Relaxed structures: F-43m ZnTe(110) on R-3m CuAlO2(01-12)

2 cells of ZnTe(110) on 3 of CuAlO2(01-12), with [001] along [01-1-1]; the film is strained by −1.2% and −3.4% in the plane and +2.0% along its normal. The learned potential PET-MAD placed the film on the substrate, for up to three pairs of terminations. DFT then relaxed up to 6 Å on each side of the interface, with the rest of the substrate held and the rest of the film rigid, and the same atoms of each slab alone.

The strained slab of F-43m ZnTe(110) alone (18 Te and 18 Zn atoms), relaxed in r2SCAN+rVV10:
36
Lattice="0 5.8806 0 -8.5029 0 0 0 0 32" pbc="T T F"
Te -6.391 1.147 7.003
Te -2.139 1.147 7.004
Zn -4.266 5.818 7.758
Zn -0.015 5.817 7.758
Zn -6.383 2.374 9.325
Zn -2.132 2.374 9.326
Te -4.258 3.901 9.467
Te -0.007 3.899 9.467
Te -6.381 0.987 11.591
Te -2.129 0.986 11.591
Zn -4.254 5.357 11.649
Zn -0.002 5.357 11.648
Zn -6.38 2.4 13.808
Zn -2.129 2.4 13.808
Te -4.254 3.904 13.808
Te -0.002 3.904 13.808
Te -6.38 0.963 16.003
Te -2.128 0.963 16.003
Zn -4.254 5.34 16.003
Zn -0.003 5.34 16.003
Zn -6.38 2.4 18.198
Zn -2.129 2.4 18.198
Te -4.254 3.904 18.198
Te -0.002 3.904 18.198
Te -6.38 0.984 20.412
Te -2.128 0.984 20.412
Zn -4.254 5.352 20.355
Zn -0.003 5.352 20.355
Te -4.258 3.896 22.538
Te -0.006 3.896 22.538
Zn -6.383 2.372 22.676
Zn -2.131 2.372 22.676
Zn -4.261 5.813 24.247
Zn -0.01 5.813 24.247
Te -6.385 1.148 24.997
Te -2.133 1.148 24.997
